Relaxed surfaces of Ba2PdH4 (Pnma)

Miller indices refer to the conventional cell with roughly a = 8.0 Å, b = 5.7 Å, c = 10.1 Å. A slab's termination, or an adsorbate's site, needn't be the most stable one. Unless it was free, the lattice is the bulk crystal's, which may come from another functional.

A (010) slab (16 Ba, 32 H and 8 Pd atoms), relaxed in r2SCAN+rVV10:
56
Lattice="7.9915 0 0 0 10.1206 0 0 0 27.2096" pbc="T T F"
H 6.388 1.357 7.984
H 2.392 3.703 7.984
H 7.745 6.11 8.876
H 3.749 9.071 8.876
Ba 4.013 1.811 9.083
Ba 0.017 3.249 9.083
Ba 3.008 5.937 9.246
Ba 7.004 9.244 9.246
H 1.387 0.73 9.423
H 5.383 4.33 9.423
Pd 6.272 5.971 9.732
Pd 2.276 9.21 9.732
H 6.556 1.603 10.651
H 2.56 3.457 10.651
H 5.144 6.543 10.853
H 1.148 8.637 10.853
Pd 5.9 0.797 12.086
H 4.165 1.158 12.076
H 0.17 3.903 12.076
Pd 1.904 4.263 12.086
H 2.665 5.872 12.088
H 6.66 9.309 12.088
Ba 1.165 1.029 12.189
Ba 5.161 4.031 12.189
Ba 7.923 6.743 12.212
Ba 3.928 8.438 12.212
H 6.534 1.578 13.567
H 2.539 3.482 13.567
H 5.453 6.638 13.643
H 1.457 8.542 13.643
Ba 4.064 1.683 14.998
Ba 0.068 3.377 14.998
Ba 2.831 6.09 15.021
Ba 6.827 9.091 15.021
H 1.331 0.812 15.122
H 5.327 4.249 15.122
Pd 6.087 5.857 15.124
H 7.822 6.218 15.134
H 3.826 8.963 15.134
Pd 2.092 9.324 15.124
H 6.843 1.483 16.357
H 2.848 3.577 16.357
H 5.432 6.664 16.558
H 1.436 8.517 16.558
Pd 5.715 0.911 17.478
Pd 1.719 4.15 17.478
H 2.608 5.79 17.786
H 6.604 9.391 17.786
Ba 0.987 0.877 17.964
Ba 4.983 4.184 17.964
Ba 7.975 6.872 18.127
Ba 3.979 8.309 18.127
H 4.242 1.05 18.334
H 0.247 4.011 18.334
H 5.599 6.417 19.226
H 1.603 8.764 19.226

A (010) slab (16 Ba, 32 H and 8 Pd atoms), relaxed in r2SCAN+rVV10 with the first 28 atoms held:
56
Lattice="7.9915 0 0 0 10.1206 0 0 0 25.8751" pbc="T T F"
H 6.571 1.583 10.769
H 2.575 3.477 10.769
H 5.416 6.644 10.836
H 1.42 8.537 10.836
Pd 5.918 0.808 12.237
Ba 1.175 0.983 12.237
H 4.174 1.145 12.237
H 0.178 3.915 12.237
Ba 5.17 4.078 12.237
Pd 1.923 4.252 12.237
H 2.636 5.882 12.237
Ba 7.879 6.751 12.237
Ba 3.883 8.43 12.237
H 6.631 9.299 12.237
H 5.416 6.644 13.638
H 1.42 8.537 13.638
H 6.571 1.583 13.705
H 2.575 3.477 13.705
H 1.36 0.822 15.106
Ba 4.108 1.691 15.106
Ba 0.112 3.37 15.106
H 5.356 4.239 15.106
Pd 6.069 5.868 15.106
Ba 2.821 6.043 15.106
H 7.814 6.205 15.106
H 3.818 8.976 15.106
Ba 6.817 9.138 15.106
Pd 2.073 9.313 15.106
H 6.454 5.455 7.889
H 2.458 9.726 7.889
H 6.235 1.368 8.083
H 2.24 3.692 8.083
Ba 3.86 1.812 9.07
Ba 7.856 3.248 9.07
Ba 2.838 5.985 9.226
Ba 6.833 9.196 9.226
Pd 6.118 5.844 9.471
Pd 2.122 9.337 9.471
H 1.076 0.62 9.562
H 5.072 4.441 9.562
H 7.692 6.576 9.551
H 3.696 8.604 9.551
H 6.875 1.509 16.488
H 2.88 3.552 16.488
H 5.509 6.593 16.669
H 1.513 8.588 16.669
Pd 5.743 0.922 17.596
Pd 1.748 4.139 17.596
H 2.633 5.788 17.898
H 6.629 9.393 17.898
Ba 1.011 0.961 18.024
Ba 5.007 4.099 18.024
Ba 7.988 6.813 18.034
Ba 3.992 8.368 18.034
H 4.246 1.018 18.415
H 0.25 4.043 18.415

A (001) slab (16 Ba, 32 H and 8 Pd atoms), relaxed in r2SCAN+rVV10:
56
Lattice="5.7381 0 0 0 7.9915 0 0 0 34.3623" pbc="T T F"
Ba 1.435 3.617 7.867
H 0.02 1.378 8.188
H 2.85 1.378 8.188
H 4.304 3.911 8.368
H 1.435 6.309 8.608
Ba 4.304 7 8.674
Pd 4.304 2.163 8.837
Pd 1.435 5.883 10.325
H 4.304 1.42 10.455
Ba 1.435 1.159 10.61
H 1.435 4.134 10.659
H 2.889 6.624 11.078
H 5.718 6.624 11.078
Ba 4.304 4.143 11.238
Ba 4.304 0.133 12.969
H 2.9 2.589 13.075
H 5.707 2.589 13.075
H 1.435 0.19 13.502
Ba 1.435 5.168 13.657
H 4.304 5.381 13.814
Pd 1.435 1.936 13.862
H 1.435 2.652 15.484
Pd 4.304 6.077 15.451
Ba 4.304 2.836 15.636
H 4.304 7.822 15.801
H 0.036 5.425 16.222
H 2.833 5.425 16.222
Ba 1.435 7.886 16.343
Ba 1.435 3.891 18.02
H 0.036 1.429 18.14
H 2.833 1.429 18.14
H 4.304 3.826 18.562
Ba 4.304 6.832 18.726
Pd 4.304 2.081 18.911
H 1.435 6.648 18.878
H 4.304 1.386 20.548
Pd 1.435 5.931 20.5
Ba 1.435 1.173 20.705
H 1.435 4.186 20.86
H 2.9 6.585 21.287
H 5.707 6.585 21.287
Ba 4.304 4.129 21.393
Ba 4.304 0.147 23.125
H 2.889 2.628 23.285
H 5.718 2.628 23.285
H 1.435 0.138 23.703
Ba 1.435 5.154 23.752
H 4.304 5.415 23.908
Pd 1.435 1.887 24.037
Pd 4.304 6.159 25.525
Ba 4.304 3.004 25.689
H 1.435 2.314 25.755
H 4.304 7.907 25.994
H 0.02 5.374 26.174
H 2.85 5.374 26.174
Ba 1.435 7.613 26.495

A (210) slab (32 Ba, 64 H and 16 Pd atoms), relaxed in r2SCAN+rVV10:
112
Lattice="10.1206 0 0 0 13.9846 0 0 0 28.3235" pbc="T T F"
H 4.541 0.093 8.103
H 0.52 7.086 8.103
Ba 8.558 3.704 8.411
H 3.789 4.948 8.38
Ba 6.623 10.697 8.411
H 1.271 11.94 8.38
H 7.508 1.218 8.58
H 7.673 8.211 8.58
Pd 6.137 0.218 8.725
H 1.17 3.274 8.657
Pd 9.044 7.211 8.725
H 3.89 10.266 8.657
Ba 5.668 6.51 9.209
Ba 9.513 13.503 9.209
Ba 3.861 2.544 9.303
Ba 1.199 9.537 9.303
H 8.913 5.87 9.912
H 6.268 12.862 9.912
H 1.607 0.823 9.985
Ba 1.719 5.679 10.039
H 3.454 7.815 9.985
Ba 3.341 12.671 10.039
Pd 0.67 2.431 10.071
Pd 4.391 9.423 10.071
H 6.544 3.785 10.263
H 8.637 10.777 10.263
H 9.323 1.885 10.798
H 5.858 8.877 10.798
H 4.206 4.983 11.208
H 0.854 11.975 11.208
H 1.575 3.195 11.418
H 3.485 10.188 11.418
Ba 6.797 1.21 11.561
Ba 8.384 8.203 11.561
Pd 5.869 4.587 11.724
Pd 9.312 11.579 11.724
H 3.938 1.072 11.785
H 1.122 8.064 11.785
H 6.57 6.182 12.072
H 8.611 13.174 12.072
Ba 9.133 4.209 12.434
Ba 6.048 11.201 12.434
Ba 1.03 0.498 12.747
Ba 4.03 7.49 12.747
H 1.591 5.506 12.918
H 3.469 12.498 12.918
Pd 4.266 0.082 13.222
H 6.23 3.617 13.181
Pd 0.794 7.075 13.222
H 8.951 10.609 13.181
Ba 3.385 3.475 13.42
Ba 1.675 10.468 13.42
H 8.526 1.515 13.728
H 6.655 8.508 13.728
H 9.289 6.669 13.838
H 5.892 13.662 13.838
H 0.832 2.749 14.485
H 4.228 9.741 14.485
H 3.465 0.91 14.596
H 1.595 7.902 14.596
Ba 6.735 5.943 14.903
Ba 8.446 12.935 14.903
Pd 9.326 2.343 15.102
H 3.89 5.801 15.143
Pd 5.855 9.336 15.102
H 1.17 12.793 15.143
H 8.529 3.912 15.406
H 6.652 10.904 15.406
Ba 6.09 1.928 15.577
Ba 9.091 8.92 15.577
Ba 0.988 5.209 15.89
Ba 4.073 12.202 15.89
H 3.551 3.236 16.251
H 1.51 10.229 16.251
H 8.998 1.354 16.539
H 6.183 8.346 16.539
Pd 4.252 4.831 16.599
Pd 0.809 11.823 16.599
Ba 1.737 1.215 16.763
Ba 3.324 8.208 16.763
H 8.545 6.223 16.906
H 6.636 13.215 16.906
H 5.915 4.435 17.116
H 9.266 11.427 17.116
H 4.263 0.541 17.525
H 0.797 7.533 17.525
H 3.576 5.633 18.061
H 1.484 12.626 18.061
H 6.667 1.603 18.338
Ba 8.401 3.739 18.285
Pd 9.451 6.987 18.252
H 8.514 8.595 18.338
Ba 6.78 10.731 18.285
Pd 5.73 13.979 18.252
H 1.208 3.548 18.411
H 3.853 10.54 18.411
Ba 6.26 6.874 19.02
Ba 8.921 13.866 19.02
Ba 4.453 2.908 19.115
Ba 0.608 9.9 19.115
Pd 1.076 2.207 19.598
Pd 3.984 9.2 19.598
H 2.448 1.207 19.744
H 8.95 6.144 19.667
H 2.612 8.199 19.744
H 6.231 13.137 19.667
H 6.332 4.47 19.944
Ba 1.562 5.714 19.912
H 8.849 11.462 19.944
Ba 3.498 12.706 19.912
H 9.601 2.332 20.22
H 5.58 9.324 20.22

A (112) slab (24 Ba, 48 H and 12 Pd atoms), relaxed in r2SCAN+rVV10:
84
Lattice="9.8382 0 0 -3.1446 13.7597 0 0 0 26.1092" pbc="T T F"
H -0.097 11.409 8.059
H 5.399 8.096 8.232
H 1.757 1.828 8.328
H 1.006 4.663 8.406
H -1.31 7.108 8.621
H 5.353 11.345 8.918
H 6.39 2.966 9.033
Ba 3.43 13.556 9.016
Ba -2.186 9.568 9.091
Ba -0.537 2.755 9.211
Pd 4.435 7.104 9.188
Ba 3.293 3.691 9.276
Pd 0.921 11.222 9.407
Ba -0.904 13.571 9.834
H 9.347 0.161 9.906
Ba 0.924 6.785 9.857
H 0.725 9.486 9.915
Ba 6.886 5.821 10.069
H 3.503 6.157 10.154
Pd 5.947 12.169 10.347
Ba 3.627 9.724 10.385
H 1.943 11.854 10.601
H 4.532 1.363 10.658
Pd 5.958 2.451 10.687
H 1.469 2.304 11.117
H -2.408 11.6 11.127
H -0.563 4.698 11.23
H 7.306 1.562 11.375
H -1.042 7.911 11.356
H 5.296 3.925 11.52
H 5.989 8.321 11.485
H 4.585 12.259 11.464
H 2.18 4.924 11.696
Pd 0.838 3.788 11.881
H 2.027 8.123 12.218
Pd 7.402 7.899 12.448
Ba -0.023 10.39 12.377
H -0.283 13.565 12.543
Ba 9.692 0.574 12.82
Ba 4.196 6.385 12.787
Ba 2.51 13.355 12.779
H 7.041 6.232 12.981
H 3 10.685 13.128
Ba 3.493 2.584 13.289
Ba 7.53 3.562 13.33
Ba 5.845 10.533 13.322
H 0.485 3.352 13.567
Ba 0.225 6.527 13.732
Pd 2.639 9.018 13.661
H -1.825 8.794 13.891
Pd -0.636 13.129 14.229
H -1.978 11.994 14.413
H 5.455 4.658 14.645
H 4.052 8.597 14.624
H 4.744 12.993 14.589
H 5.879 1.596 14.734
H 1.244 9.007 14.753
H 0.765 12.219 14.879
H 1.878 0.854 14.993
H 2.61 5.318 14.982
Pd 7.227 0.707 15.422
H 8.653 1.795 15.451
H 8.097 5.063 15.509
Ba 6.413 7.193 15.724
Pd 4.093 4.749 15.762
H 6.538 10.761 15.955
Ba 3.155 11.097 16.041
H 3.838 2.997 16.203
H -0.523 7.432 16.195
Ba 1.106 3.347 16.275
Ba -0.722 10.132 16.252
Pd -0.719 5.696 16.703
Ba 6.748 13.226 16.834
Ba 3.884 0.403 16.898
Pd 5.605 9.813 16.921
Ba 2.388 7.35 17.018
H 6.795 0.192 17.076
Ba 6.61 3.362 17.093
H 4.688 5.572 17.192
H 1.513 9.81 17.488
H -0.804 12.255 17.703
H 1.59 1.33 17.782
H 4.642 8.821 17.878
H 0.3 5.508 18.051
